Relaxed point defects in Bi4Cu4S9 (Pnma)

Each is one defect in a periodic cell, named by the atoms that it adds and removes. Nearby atoms may have rearranged, and its site needn't be the most stable one. Unless it was free, the lattice is the bulk crystal's, which may come from another functional.

One interstitial Bi atom (Bi49Cu48S108, charge -3), loosely relaxed in r2SCAN:
205
Lattice="0 0 -11.6162 0 -11.7712 0 -31.8959 0 0" pbc="T T T"
S -24.357 -8.181 -11.324
S -23.853 -1.751 -11.289
Cu -22.156 -7.872 -11.233
Cu -22.181 -4.992 -10.854
Cu -27.305 -11.524 -10.764
S -4.598 -8.816 -10.7
S -4.604 -4.889 -10.699
Cu -21.736 -1.173 -10.672
S -4.595 -0.967 -10.704
Cu -16.4 -8.829 -10.561
Cu -16.337 -4.91 -10.583
Cu -16.341 -0.983 -10.581
S -11.006 -10.776 -10.456
S -11.006 -6.854 -10.456
S -11.005 -2.928 -10.456
Cu -27.635 -2.846 -10.473
Bi -13.036 -8.796 -10.381
Cu -27.646 -6.772 -10.39
Bi -13.03 -4.872 -10.381
Bi -13.03 -0.946 -10.381
S -1.061 -8.813 -10.284
S -1.104 -4.823 -10.312
S -1.053 -0.934 -10.269
S -18.636 -8.896 -10.232
S -18.565 -4.974 -10.247
S -18.57 -1.022 -10.225
Bi -31.111 -6.802 -10.052
Bi -31.038 -2.875 -10.075
Bi -30.945 -10.81 -10.035
S -15.226 -10.785 -10.002
S -15.226 -6.887 -10
S -15.22 -2.95 -10
Bi -7.03 -8.814 -9.885
Bi -7.035 -4.889 -9.888
Bi -7.023 -0.964 -9.884
S -25.328 -10.897 -9.751
Cu -25.442 -5.193 -9.786
S -28.914 -4.858 -9.778
Cu -25.417 -1.324 -9.757
Cu -26.735 -9.15 -9.669
S -28.978 -8.707 -9.679
S -28.879 -0.955 -9.681
S -21.673 -6.784 -9.39
S -21.6 -3.116 -9.433
S -21.588 -10.995 -9.335
Bi -3.426 -10.771 -8.914
Bi -3.442 -6.848 -8.923
S -25.963 -3.21 -8.894
Bi -3.435 -2.925 -8.914
S -25.946 -7.094 -8.788
S -9.857 -10.792 -8.667
S -9.855 -6.868 -8.667
S -9.858 -2.942 -8.666
Bi -19.261 -6.96 -8.394
Bi -19.238 -10.93 -8.281
Bi -19.278 -3.104 -8.328
S -5.894 -10.785 -7.863
S -5.902 -6.859 -7.867
S -5.899 -2.926 -7.862
S -12.771 -8.823 -7.714
S -12.77 -4.9 -7.715
S -12.773 -0.973 -7.714
Bi -22.968 -8.833 -7.568
Cu -9.767 -8.83 -7.613
Cu -9.767 -4.906 -7.614
Cu -9.766 -0.982 -7.611
Bi -22.916 -0.96 -7.537
S -31.339 -10.771 -7.355
S -31.447 -6.852 -7.362
Bi -23 -4.87 -7.433
S -31.387 -2.95 -7.385
Bi -14.968 -10.792 -7.211
S -27.092 -10.517 -7.209
Bi -14.969 -6.877 -7.209
Bi -14.963 -2.951 -7.206
Cu -11.56 -10.785 -7.053
S -2.858 -8.817 -7.093
Cu -11.559 -6.863 -7.052
S -2.876 -4.888 -7.093
Bi -29.172 -4.798 -7.056
S -27.044 -3.097 -7.085
Cu -11.56 -2.938 -7.053
S -16.81 -0.985 -7.051
S -2.8 -0.963 -7.092
S -16.819 -8.828 -7.043
S -27.102 -6.792 -7.036
S -16.811 -4.909 -7.047
Bi -29.05 -8.799 -6.921
Cu -0.604 -8.847 -6.783
Cu -0.614 -4.882 -6.786
Cu -0.535 -0.973 -6.771
S -20.485 -8.876 -6.69
Cu -6.268 -8.822 -6.61
S -20.467 -4.966 -6.625
Cu -6.269 -4.896 -6.614
S -20.436 -1.079 -6.603
Cu -6.267 -0.97 -6.601
Bi -28.696 -0.73 -6.587
S -8.415 -8.818 -5.864
S -8.415 -4.896 -5.866
S -8.415 -0.971 -5.861
S -23.586 -10.784 -5.785
S -23.562 -6.893 -5.74
S -23.568 -2.927 -5.653
Cu -25.893 -10.575 -5.259
Cu -25.791 -6.762 -5.165
Cu -25.804 -2.971 -5.117
Cu -31.651 -2.95 -4.954
Cu -31.739 -10.767 -4.944
Cu -31.548 -6.86 -4.937
S -11.357 -10.775 -4.816
S -11.357 -6.853 -4.814
S -11.356 -2.931 -4.816
S -4.994 -8.815 -4.694
S -4.995 -4.886 -4.694
S -4.988 -0.96 -4.697
Bi -2.933 -10.759 -4.615
S -29.519 -10.72 -4.556
S -29.331 -6.814 -4.583
Bi -2.93 -6.841 -4.615
S -29.433 -3.053 -4.647
Bi -2.935 -2.92 -4.618
S -26.775 -0.964 -4.607
Cu -20.179 -8.829 -4.48
S -14.899 -10.806 -4.384
S -14.891 -6.872 -4.385
Cu -20.168 -4.9 -4.42
S -14.898 -2.948 -4.383
Cu -20.167 -0.975 -4.395
S -0.82 -8.772 -4.285
S -0.828 -4.92 -4.298
S -0.807 -0.994 -4.281
Bi -16.77 -8.829 -4.187
Bi -16.762 -4.908 -4.196
Bi -16.779 -0.973 -4.207
Bi -8.872 -10.779 -4.045
S -26.207 -8.674 -3.991
Bi -8.871 -6.856 -4.046
Cu -22.238 -6.838 -3.964
Bi -8.871 -2.935 -4.044
Cu -22.325 -10.783 -3.947
S -26.164 -4.878 -3.915
Cu -22.28 -2.921 -3.86
S -18.921 -6.887 -3.775
S -18.918 -10.791 -3.74
S -18.928 -2.963 -3.736
Bi -12.477 -4.884 -3.051
Bi -12.477 -0.958 -3.055
S -21.894 -8.801 -3
Bi -12.476 -8.806 -3.048
S -6.152 -8.827 -2.915
S -21.884 -4.903 -2.933
S -6.157 -4.902 -2.917
S -21.877 -0.955 -2.902
S -6.147 -0.978 -2.918
Bi -28.463 -8.742 -2.781
Bi -28.512 -4.858 -2.806
Bi -28.721 -0.97 -2.771
Bi -24.979 -11.335 -2.584
S -3.22 -10.78 -1.971
S -10.075 -8.819 -1.992
S -3.22 -6.859 -1.966
S -10.075 -4.896 -1.991
S -3.225 -2.938 -1.973
S -10.074 -0.972 -1.993
Bi -24.838 -2.6 -1.928
Cu -6.178 -10.79 -1.826
Cu -6.176 -6.866 -1.826
Bi -24.88 -6.735 -1.771
Cu -6.177 -2.942 -1.827
Bi -0.958 -4.886 -1.467
S -16.516 -8.812 -1.426
Bi -0.936 -8.81 -1.426
S -16.514 -4.887 -1.435
S -31.034 -2.918 -1.362
S -16.536 -0.954 -1.428
Bi -0.956 -0.949 -1.434
S -27.291 -10.932 -1.326
S -31.008 -10.784 -1.337
Cu -4.395 -8.824 -1.327
S -31.025 -6.849 -1.339
Cu -4.398 -4.903 -1.327
Cu -4.396 -0.977 -1.33
S -13.162 -10.773 -1.202
S -13.166 -6.848 -1.202
S -13.171 -2.918 -1.203
S -20.833 -8.787 -1.134
Bi -18.781 -6.973 -1.097
S -20.805 -4.954 -1.083
Bi -18.762 -3.084 -1.061
S -27.34 -2.815 -1.108
S -20.696 -1.013 -1.07
Bi -18.702 -10.903 -1.024
S -27.376 -6.818 -1.013
Cu -15.401 -10.786 -0.86
Cu -15.407 -6.864 -0.856
Cu -15.408 -2.941 -0.855
Cu -9.716 -10.785 -0.751
Cu -9.716 -6.862 -0.751
Cu -9.716 -2.939 -0.751
S -7.552 -10.777 -0.083
S -7.551 -6.855 -0.083
S -7.552 -2.928 -0.084
Bi -23.586 -10.698 -0.034
S -24.305 -4.861 -0.019

One interstitial Bi atom (Bi49Cu48S108, charge +2, atomic moments summing to 0.8 μB), loosely relaxed in r2SCAN:
205
Lattice="0 0 -11.6162 0 -11.7712 0 -31.8959 0 0" pbc="T T T"
S -24.352 -8.837 -11.539
S -24.35 -4.913 -11.539
S -24.35 -0.99 -11.539
Bi -9.031 -8.722 -11.157
Cu -22.183 -8.831 -10.856
Cu -22.181 -4.907 -10.856
Cu -22.181 -0.983 -10.856
Cu -16.479 -8.829 -10.692
Cu -16.49 -4.901 -10.744
S -4.517 -4.917 -10.674
Cu -16.489 -0.986 -10.748
S -4.549 -0.945 -10.675
S -11.149 -10.849 -10.559
S -4.448 -8.818 -10.619
Bi -13.301 -8.888 -10.457
S -11.097 -6.724 -10.481
S -11.092 -2.976 -10.532
Bi -13.16 -1.073 -10.451
S -18.716 -8.835 -10.371
S -18.719 -4.913 -10.374
Bi -13.217 -4.883 -10.423
S -18.713 -0.978 -10.372
Cu -27.579 -10.793 -10.298
S -0.945 -8.828 -10.251
Cu -27.579 -6.866 -10.297
S -0.96 -4.91 -10.255
Cu -27.579 -2.944 -10.298
S -0.961 -0.98 -10.255
Bi -30.965 -10.791 -10.082
S -15.334 -10.784 -10.12
Bi -30.961 -6.869 -10.082
S -15.35 -6.865 -10.121
Bi -30.979 -2.942 -10.075
S -15.367 -2.937 -10.112
Bi -7.001 -0.967 -9.896
Cu -25.711 -8.825 -9.792
Cu -25.71 -4.9 -9.792
Bi -6.932 -4.809 -9.801
Cu -25.711 -0.978 -9.792
S -21.835 -10.793 -9.602
S -28.799 -8.831 -9.643
S -21.835 -6.869 -9.603
S -28.8 -4.902 -9.643
S -21.831 -2.945 -9.605
S -28.801 -0.987 -9.645
Bi -6.592 -8.823 -9.201
Bi -3.24 -10.809 -8.871
Bi -3.227 -6.832 -8.88
Bi -3.341 -2.933 -8.926
S -9.974 -10.814 -8.751
S -25.85 -10.788 -8.742
S -25.849 -6.863 -8.742
S -9.951 -6.828 -8.654
S -9.941 -2.961 -8.744
S -25.85 -2.94 -8.741
Bi -19.438 -10.795 -8.532
Bi -19.438 -6.874 -8.539
Bi -19.435 -2.95 -8.538
S -5.802 -2.942 -7.869
S -12.902 -8.84 -7.816
S -12.913 -4.906 -7.788
S -12.892 -1.009 -7.816
S -5.651 -10.89 -7.662
S -5.661 -6.766 -7.679
Cu -9.765 -0.997 -7.735
Cu -9.855 -8.842 -7.645
Cu -9.761 -4.878 -7.641
Bi -23.007 -8.841 -7.535
Bi -23.007 -4.916 -7.534
Bi -23.007 -0.994 -7.535
S -31.231 -10.795 -7.319
Bi -15.113 -10.798 -7.284
S -31.232 -6.863 -7.32
Bi -15.123 -6.877 -7.301
S -31.22 -2.943 -7.316
Bi -15.122 -2.948 -7.291
Cu -11.668 -10.806 -7.182
S -16.96 -8.848 -7.161
S -16.964 -4.913 -7.166
Cu -11.65 -2.943 -7.162
S -16.963 -0.982 -7.169
S -2.674 -8.82 -7.076
Cu -11.671 -6.863 -7.142
S -2.684 -4.861 -7.074
S -2.685 -1.011 -7.064
Bi -29.002 -8.838 -6.958
Bi -29.002 -4.914 -6.961
Bi -29.004 -0.99 -6.961
S -26.976 -10.796 -6.934
S -26.976 -6.874 -6.935
S -26.977 -2.949 -6.934
S -20.541 -8.83 -6.751
S -20.539 -4.905 -6.754
S -20.539 -0.987 -6.753
Cu -0.436 -8.829 -6.677
Cu -0.445 -4.901 -6.685
Cu -0.445 -0.986 -6.685
Cu -6.137 -8.829 -6.457
Cu -6.192 -4.784 -6.501
Cu -6.191 -1.089 -6.508
S -8.384 -8.824 -5.958
S -8.391 -1.003 -6.012
S -8.379 -4.928 -5.919
S -23.51 -10.799 -5.736
S -23.51 -6.874 -5.736
S -23.511 -2.951 -5.734
S -11.419 -10.854 -4.965
Cu -25.672 -10.792 -5.042
Cu -25.672 -6.869 -5.042
Cu -25.673 -2.945 -5.042
Cu -31.385 -10.79 -4.87
Cu -31.385 -6.868 -4.869
S -11.425 -6.892 -4.92
S -11.401 -2.98 -4.948
Cu -31.388 -2.942 -4.867
S -4.868 -4.863 -4.658
S -4.881 -1.015 -4.655
Bi -2.822 -10.796 -4.557
S -4.852 -8.817 -4.609
Bi -2.821 -2.931 -4.559
S -29.146 -10.797 -4.542
S -15.011 -10.789 -4.486
Cu -20.323 -8.83 -4.501
S -29.146 -6.88 -4.543
S -15.01 -6.873 -4.49
Bi -2.809 -6.845 -4.549
Cu -20.323 -4.907 -4.505
S -29.149 -2.953 -4.542
S -15.017 -2.945 -4.486
Cu -20.323 -0.983 -4.505
Bi -16.895 -8.833 -4.3
S -0.647 -8.833 -4.259
Bi -16.896 -4.914 -4.31
S -0.628 -4.914 -4.26
Bi -16.898 -0.985 -4.313
S -0.631 -0.975 -4.26
Bi -8.952 -10.804 -4.182
Bi -8.916 -2.912 -4.19
Bi -8.973 -6.857 -4.11
Cu -22.147 -10.787 -3.987
Cu -22.147 -6.865 -3.986
Cu -22.148 -2.94 -3.987
S -19.077 -10.791 -3.86
S -19.079 -6.869 -3.861
S -19.076 -2.944 -3.862
S -26.032 -8.832 -3.782
S -26.032 -4.908 -3.786
S -26.032 -0.984 -3.786
Bi -12.626 -8.897 -3.192
Bi -12.625 -4.934 -3.166
Bi -12.581 -1.059 -3.185
S -22.028 -8.826 -2.926
S -6.053 -8.838 -2.866
S -22.025 -4.903 -2.931
S -6.036 -4.88 -2.891
S -22.023 -0.979 -2.93
S -6.046 -1.001 -2.884
Bi -28.432 -8.84 -2.711
Bi -28.43 -4.917 -2.713
Bi -28.43 -0.992 -2.713
S -10.131 -9.008 -2.256
S -10.144 -4.8 -2.231
S -10.153 -1.117 -2.154
S -3.113 -10.789 -1.925
Cu -6.199 -6.863 -1.911
S -3.106 -6.869 -1.921
S -3.083 -2.941 -1.922
Cu -6.119 -10.8 -1.843
Cu -6.197 -2.943 -1.798
Bi -24.867 -10.801 -1.719
Bi -24.868 -6.879 -1.718
Bi -24.867 -2.955 -1.718
S -16.614 -4.926 -1.553
S -16.625 -0.984 -1.555
S -16.609 -8.823 -1.544
Bi -0.854 -8.835 -1.456
Bi -0.858 -4.911 -1.462
Bi -0.857 -0.986 -1.465
S -30.909 -10.789 -1.326
S -13.243 -10.82 -1.339
Cu -4.341 -8.826 -1.254
S -30.911 -6.875 -1.328
S -13.183 -6.902 -1.34
Cu -4.321 -4.902 -1.311
S -13.265 -2.975 -1.321
S -30.917 -2.947 -1.327
Cu -4.32 -0.984 -1.307
Bi -18.855 -10.792 -1.182
Bi -18.851 -6.87 -1.182
Bi -18.859 -2.947 -1.185
S -20.88 -8.833 -1.132
S -20.881 -4.911 -1.135
S -20.881 -0.985 -1.133
Cu -15.488 -10.798 -0.967
Cu -15.423 -6.868 -0.99
Cu -15.507 -2.948 -0.963
Cu -9.851 -11.038 -0.931
S -27.33 -10.798 -0.925
S -27.331 -6.871 -0.924
S -27.331 -2.949 -0.925
Cu -9.734 -2.957 -0.765
Cu -9.703 -5.936 -0.435
S -7.611 -10.931 -0.221
S -7.562 -6.614 -0.197
S -7.562 -2.923 -0.041

One interstitial Bi atom (Bi49Cu48S108, charge -2, atomic moments summing to 0.8 μB), loosely relaxed in r2SCAN:
205
Lattice="0 0 -11.6162 0 -11.7712 0 -31.8959 0 0" pbc="T T T"
S -23.913 -1.606 -11.476
S -24.312 -8.103 -11.281
Cu -22.094 -7.844 -11.228
Cu -22.187 -4.913 -10.859
Cu -27.244 -11.572 -10.724
S -4.593 -8.824 -10.699
S -4.599 -4.901 -10.699
Cu -21.817 -1.168 -10.732
S -4.595 -0.971 -10.702
Cu -16.45 -8.829 -10.579
Cu -16.36 -4.911 -10.593
Cu -16.364 -0.986 -10.588
S -11.009 -10.777 -10.462
S -11.01 -6.854 -10.462
S -11.011 -2.929 -10.464
Cu -27.628 -2.838 -10.471
Bi -13.049 -8.806 -10.395
Cu -27.643 -6.853 -10.377
Bi -13.042 -4.882 -10.395
Bi -13.042 -0.956 -10.395
S -1.037 -8.834 -10.265
S -18.593 -4.951 -10.257
S -1.076 -4.821 -10.3
S -1.041 -0.938 -10.27
S -18.679 -8.864 -10.239
S -18.597 -1.01 -10.236
Bi -31.102 -6.825 -10.054
Bi -31.04 -2.893 -10.093
Bi -30.941 -10.799 -10.039
S -15.257 -10.778 -10.017
S -15.25 -6.89 -10.016
S -15.237 -2.95 -10.013
Bi -7.032 -8.821 -9.885
Bi -7.038 -4.895 -9.886
Bi -7.03 -0.972 -9.882
S -25.252 -10.902 -9.758
Cu -25.517 -5.226 -9.798
S -28.907 -4.861 -9.783
Cu -25.325 -1.335 -9.771
S -28.847 -0.951 -9.654
S -28.965 -8.712 -9.639
S -21.653 -3.07 -9.46
S -21.682 -6.747 -9.381
S -21.638 -10.992 -9.342
Cu -26.783 -9.387 -9.207
Bi -3.437 -10.781 -8.907
Bi -3.451 -6.863 -8.908
S -25.936 -3.208 -8.927
Bi -3.447 -2.932 -8.913
S -25.977 -7.132 -8.765
S -9.863 -10.791 -8.67
S -9.864 -6.868 -8.67
S -9.867 -2.944 -8.671
Bi -19.257 -6.918 -8.4
Bi -19.295 -3.059 -8.365
Bi -19.258 -10.897 -8.316
S -5.888 -10.788 -7.858
S -5.893 -6.863 -7.857
S -5.897 -2.933 -7.861
S -12.785 -8.823 -7.727
S -12.784 -4.902 -7.729
S -12.786 -0.975 -7.727
Bi -22.953 -8.817 -7.564
Cu -9.763 -8.83 -7.617
Cu -9.764 -4.906 -7.617
Cu -9.763 -0.983 -7.617
Bi -22.93 -0.953 -7.529
Bi -22.998 -4.854 -7.416
S -31.357 -2.918 -7.385
S -31.317 -10.783 -7.346
S -31.436 -6.824 -7.341
Bi -14.977 -10.791 -7.238
Bi -14.981 -6.873 -7.235
Bi -14.972 -2.948 -7.232
Cu -11.568 -10.786 -7.065
S -27.043 -10.429 -7.114
S -16.84 -8.83 -7.068
S -2.823 -8.825 -7.089
Cu -11.568 -6.863 -7.063
S -16.834 -4.903 -7.073
S -2.86 -4.89 -7.091
Bi -29.161 -4.75 -7.09
S -27.011 -3.061 -7.112
Cu -11.57 -2.939 -7.065
S -16.832 -0.983 -7.074
S -2.8 -0.973 -7.091
S -27.106 -6.777 -7.005
Bi -29.119 -8.718 -6.867
Cu -0.565 -8.843 -6.776
Cu -0.607 -4.817 -6.787
Cu -0.548 -0.957 -6.765
S -20.482 -8.852 -6.691
Bi -28.693 -0.683 -6.696
Cu -6.261 -8.825 -6.603
S -20.475 -4.943 -6.634
Cu -6.265 -4.898 -6.605
S -20.438 -1.06 -6.614
Cu -6.26 -0.975 -6.601
S -8.411 -8.819 -5.867
S -8.413 -4.896 -5.867
S -8.411 -0.972 -5.867
S -23.573 -10.767 -5.747
S -23.563 -6.885 -5.729
S -23.57 -2.921 -5.625
Cu -25.867 -10.621 -5.106
Cu -25.788 -6.781 -5.149
Cu -25.809 -3.006 -5.135
Cu -31.721 -10.772 -4.93
Cu -31.545 -6.862 -4.905
Cu -31.637 -2.953 -4.95
S -11.358 -10.778 -4.828
S -11.36 -6.855 -4.826
S -11.36 -2.934 -4.828
S -4.991 -8.824 -4.691
S -4.994 -4.894 -4.69
S -4.989 -0.973 -4.694
Bi -2.937 -10.772 -4.618
Bi -2.933 -6.85 -4.617
S -29.412 -3.055 -4.645
Bi -2.941 -2.927 -4.618
S -26.784 -0.981 -4.637
S -29.502 -10.719 -4.537
Cu -20.209 -8.836 -4.473
S -29.325 -6.867 -4.539
S -14.9 -10.793 -4.395
S -14.889 -6.859 -4.396
Cu -20.192 -4.901 -4.427
S -14.901 -2.93 -4.392
Cu -20.171 -0.985 -4.402
S -0.814 -8.785 -4.274
S -0.809 -4.922 -4.292
S -0.791 -0.997 -4.273
Bi -16.768 -8.823 -4.22
Bi -16.76 -4.907 -4.224
Bi -16.772 -0.971 -4.235
Bi -8.874 -10.779 -4.055
Bi -8.874 -6.856 -4.056
Bi -8.875 -2.933 -4.055
Cu -22.221 -10.781 -3.976
Cu -22.231 -6.827 -3.96
S -26.167 -8.683 -3.909
S -26.185 -4.892 -3.902
Cu -22.235 -2.905 -3.863
S -18.93 -10.781 -3.765
S -18.94 -6.874 -3.798
S -18.935 -2.961 -3.754
Bi -12.47 -8.809 -3.052
Bi -12.472 -4.887 -3.053
Bi -12.469 -0.961 -3.056
S -21.925 -8.794 -2.978
S -6.141 -8.831 -2.906
S -21.902 -4.891 -2.921
S -6.146 -4.908 -2.906
S -6.139 -0.985 -2.907
S -21.871 -0.947 -2.888
Bi -28.546 -4.858 -2.778
Bi -28.754 -0.977 -2.816
Bi -28.473 -8.759 -2.736
Bi -25.051 -11.466 -2.549
S -3.202 -10.786 -1.966
S -10.066 -8.825 -1.997
S -3.199 -6.866 -1.962
S -10.068 -4.9 -1.996
S -3.206 -2.941 -1.966
S -10.064 -0.977 -1.998
Bi -24.881 -2.834 -1.947
Cu -6.184 -10.794 -1.823
Cu -6.182 -6.87 -1.821
Bi -24.89 -6.785 -1.786
Cu -6.183 -2.946 -1.821
S -16.511 -4.887 -1.452
Bi -0.959 -4.893 -1.474
S -16.514 -8.81 -1.442
Bi -0.932 -8.823 -1.425
S -31.02 -2.926 -1.377
S -16.535 -0.956 -1.444
Bi -0.961 -0.957 -1.434
S -27.291 -11.001 -1.292
S -30.994 -10.803 -1.341
Cu -4.391 -8.826 -1.327
S -31.013 -6.857 -1.324
Cu -4.392 -4.905 -1.328
Cu -4.393 -0.978 -1.328
S -13.164 -10.775 -1.213
S -13.165 -6.85 -1.212
S -13.169 -2.917 -1.213
Bi -18.668 -10.857 -1.067
S -20.805 -8.765 -1.145
Bi -18.752 -6.917 -1.124
S -20.806 -4.933 -1.087
Bi -18.741 -3.035 -1.087
S -27.373 -2.852 -1.105
S -20.689 -0.977 -1.084
S -27.375 -6.826 -0.992
Cu -15.4 -10.784 -0.861
Cu -15.4 -6.858 -0.858
Cu -15.401 -2.945 -0.853
Cu -9.715 -10.789 -0.752
Cu -9.716 -6.866 -0.753
Cu -9.716 -2.942 -0.753
S -7.554 -10.783 -0.078
Bi -23.53 -10.57 -0.099
S -7.555 -6.861 -0.077
S -7.554 -2.936 -0.077
S -24.332 -4.858 -0.019

One interstitial Cu atom (Bi48Cu49S108, charge +1), relaxed in r2SCAN:
205
Lattice="0 0 -11.6162 0 -11.7712 0 -31.8959 0 0" pbc="T T T"
Cu -27.521 -8.832 -11.571
S -24.294 -8.827 -11.53
S -24.291 -4.898 -11.546
S -24.292 -0.993 -11.544
Cu -22.128 -8.833 -10.819
Cu -22.133 -4.904 -10.829
Cu -22.133 -0.991 -10.829
Cu -16.446 -8.828 -10.677
S -4.582 -8.826 -10.688
Cu -16.444 -4.905 -10.677
S -4.585 -4.902 -10.688
Cu -16.443 -0.981 -10.677
S -4.584 -0.979 -10.689
S -11.044 -10.789 -10.485
S -11.044 -6.865 -10.485
S -11.044 -2.941 -10.485
Bi -13.081 -8.825 -10.425
Bi -13.081 -4.902 -10.427
Bi -13.081 -0.978 -10.426
Cu -27.497 -10.983 -10.266
S -18.686 -8.832 -10.335
S -0.981 -8.826 -10.283
Cu -27.502 -6.677 -10.258
S -18.684 -4.909 -10.335
S -1.009 -4.899 -10.29
Cu -27.521 -2.941 -10.302
S -18.684 -0.986 -10.336
S -1.008 -0.98 -10.289
Bi -31.053 -10.791 -10.139
S -15.302 -10.791 -10.09
Bi -31.053 -6.86 -10.14
S -15.302 -6.868 -10.091
Bi -31.089 -2.941 -10.146
S -15.301 -2.944 -10.091
Bi -7.052 -8.82 -9.906
Bi -7.055 -4.896 -9.903
Bi -7.054 -0.974 -9.904
Cu -25.604 -4.884 -9.771
Cu -25.595 -0.984 -9.762
S -28.866 -8.821 -9.677
Cu -25.607 -8.821 -9.741
S -28.806 -4.866 -9.671
S -28.807 -1.015 -9.676
S -21.795 -10.797 -9.568
S -21.795 -6.866 -9.568
S -21.791 -2.947 -9.567
Bi -3.483 -10.786 -8.902
Bi -3.482 -6.86 -8.903
Bi -3.485 -2.937 -8.905
S -25.826 -10.789 -8.711
S -9.9 -10.796 -8.688
S -25.823 -6.852 -8.71
S -9.9 -6.872 -8.688
S -25.825 -2.936 -8.727
S -9.9 -2.948 -8.688
Bi -19.372 -10.799 -8.514
Bi -19.373 -6.871 -8.514
Bi -19.371 -2.949 -8.511
S -5.875 -10.79 -7.827
S -12.855 -8.83 -7.766
S -5.874 -6.866 -7.826
S -12.855 -4.906 -7.767
S -5.876 -2.943 -7.827
S -12.854 -0.982 -7.766
Cu -9.767 -8.834 -7.632
Cu -9.768 -4.911 -7.631
Cu -9.768 -0.987 -7.631
Bi -22.951 -8.83 -7.505
Bi -22.954 -4.905 -7.509
Bi -22.953 -0.985 -7.509
S -31.253 -10.786 -7.352
S -31.251 -6.869 -7.353
Bi -15.066 -10.793 -7.316
Bi -15.066 -6.87 -7.317
S -31.239 -2.941 -7.33
Bi -15.065 -2.945 -7.318
Cu -11.634 -10.79 -7.125
S -16.922 -8.83 -7.143
S -2.756 -8.823 -7.074
Cu -11.634 -6.866 -7.125
Bi -29.041 -4.902 -7.052
S -16.922 -4.906 -7.142
S -2.746 -4.899 -7.075
Cu -11.634 -2.943 -7.125
Bi -29.044 -0.996 -7.055
S -16.922 -0.984 -7.143
S -2.748 -0.977 -7.073
Bi -29.044 -8.837 -6.976
S -26.992 -10.795 -6.929
S -26.992 -6.869 -6.93
S -26.983 -2.944 -6.937
Cu -0.519 -8.827 -6.758
Cu -0.507 -4.908 -6.758
Cu -0.509 -0.977 -6.756
S -20.5 -8.83 -6.716
S -20.502 -4.905 -6.715
S -20.5 -0.984 -6.715
Cu -6.227 -8.828 -6.568
Cu -6.227 -4.904 -6.568
Cu -6.227 -0.98 -6.568
S -8.398 -8.826 -5.888
S -8.398 -4.902 -5.888
S -8.399 -0.978 -5.888
S -23.499 -10.793 -5.708
S -23.5 -6.865 -5.708
S -23.501 -2.943 -5.704
Cu -25.675 -10.789 -5.05
Cu -25.676 -6.868 -5.05
Cu -25.676 -2.943 -5.045
Cu -31.462 -10.79 -4.926
S -11.388 -10.788 -4.88
Cu -31.46 -6.866 -4.927
S -11.388 -6.864 -4.881
Cu -31.415 -2.943 -4.902
S -11.388 -2.94 -4.881
S -4.921 -8.827 -4.677
S -4.921 -4.903 -4.677
S -4.921 -0.979 -4.677
S -29.208 -10.791 -4.58
Bi -2.899 -10.786 -4.64
S -29.206 -6.881 -4.584
Bi -2.9 -6.862 -4.641
Bi -2.898 -2.939 -4.643
S -14.977 -10.788 -4.46
Cu -20.26 -8.829 -4.479
S -14.977 -6.864 -4.461
Cu -20.26 -4.905 -4.479
S -29.169 -2.95 -4.522
S -14.979 -2.941 -4.46
Cu -20.26 -0.982 -4.479
Bi -16.823 -8.826 -4.298
S -0.665 -8.829 -4.299
Bi -16.824 -4.902 -4.297
S -0.652 -4.898 -4.298
Bi -16.824 -0.977 -4.298
S -0.653 -0.989 -4.297
Bi -8.933 -10.786 -4.09
Bi -8.933 -6.862 -4.09
Bi -8.933 -2.938 -4.09
Cu -22.119 -10.78 -3.974
Cu -22.117 -6.858 -3.976
Cu -22.132 -2.932 -3.964
S -19.049 -10.788 -3.837
S -26.042 -8.828 -3.788
S -19.048 -6.867 -3.837
S -26.048 -4.911 -3.779
S -19.048 -2.942 -3.839
S -26.048 -0.973 -3.775
Bi -12.503 -8.821 -3.084
Bi -12.503 -4.898 -3.083
Bi -12.503 -0.974 -3.083
Bi -28.507 -8.837 -2.884
S -21.996 -8.819 -2.902
S -6.047 -8.834 -2.869
S -21.993 -4.896 -2.905
S -6.05 -4.911 -2.871
S -21.993 -0.971 -2.904
S -6.05 -0.987 -2.871
Bi -28.467 -4.881 -2.745
Bi -28.468 -1.024 -2.742
S -3.088 -10.793 -1.967
S -10.094 -8.828 -2.023
S -3.088 -6.866 -1.968
S -10.093 -4.905 -2.023
S -3.087 -2.944 -1.968
S -10.094 -0.98 -2.023
Cu -6.191 -10.797 -1.825
Cu -6.192 -6.872 -1.825
Cu -6.19 -2.949 -1.824
Bi -24.778 -10.807 -1.731
Bi -24.784 -6.86 -1.733
Bi -24.845 -2.949 -1.735
S -16.596 -8.828 -1.515
Bi -0.884 -8.83 -1.541
S -16.596 -4.904 -1.515
Bi -0.891 -4.914 -1.545
S -16.596 -0.98 -1.515
Bi -0.893 -0.975 -1.545
S -30.917 -10.791 -1.356
S -30.918 -6.87 -1.356
S -13.209 -10.785 -1.261
Cu -4.316 -8.829 -1.316
S -13.209 -6.861 -1.261
Cu -4.317 -4.905 -1.316
S -30.923 -2.944 -1.338
S -13.21 -2.938 -1.262
Cu -4.317 -0.981 -1.317
Bi -18.799 -10.795 -1.187
Bi -18.799 -6.869 -1.187
Bi -18.799 -2.947 -1.189
S -20.838 -8.829 -1.114
S -20.837 -4.905 -1.116
S -20.836 -0.983 -1.116
S -27.259 -10.841 -0.912
Cu -15.448 -10.791 -0.93
Cu -15.448 -6.867 -0.93
S -27.266 -6.816 -0.904
S -27.327 -2.945 -0.941
Cu -15.448 -2.943 -0.93
Cu -9.735 -10.789 -0.761
Cu -9.735 -6.866 -0.761
Cu -9.735 -2.942 -0.762
S -7.564 -10.786 -0.086
S -7.564 -6.862 -0.086
S -7.564 -2.939 -0.086
